Relaxed structures from a DFT study of the gas-phase oxidative addition Co(CO)3 + HI → CoHI(CO)3

They can include metastable forms and fragments. Learned potentials proposed many of the starting structures.

A free molecule (3 C, 1 Co, 1 H, 1 I and 3 O atoms, doublet), relaxed in ωB97X-D3(BJ):
9
pbc="F F F"
Co 0.274 0.15 0.044
C -1.393 -0.766 -0.264
O -2.38 -1.299 -0.394
C 1.373 -1.314 0.22
O 2.054 -2.212 0.312
C -0.255 1.855 -0.394
O -0.573 2.902 -0.68
H 0.733 0.113 -1.363
I 0.166 0.572 2.517

The reactants' complex (3 C, 1 Co, 1 H, 1 I and 3 O atoms, doublet), relaxed in ωB97X-D3(BJ):
9
pbc="F F F"
Co 0.188 -0.017 0.123
C 0.487 1.449 -0.904
O 0.64 2.423 -1.482
C 0.804 0.007 1.83
O 1.156 0.096 2.914
C -1.628 0.116 0.436
O -2.751 0.181 0.618
I 0.541 -2.267 -0.971
H 0.564 -1.988 -2.564
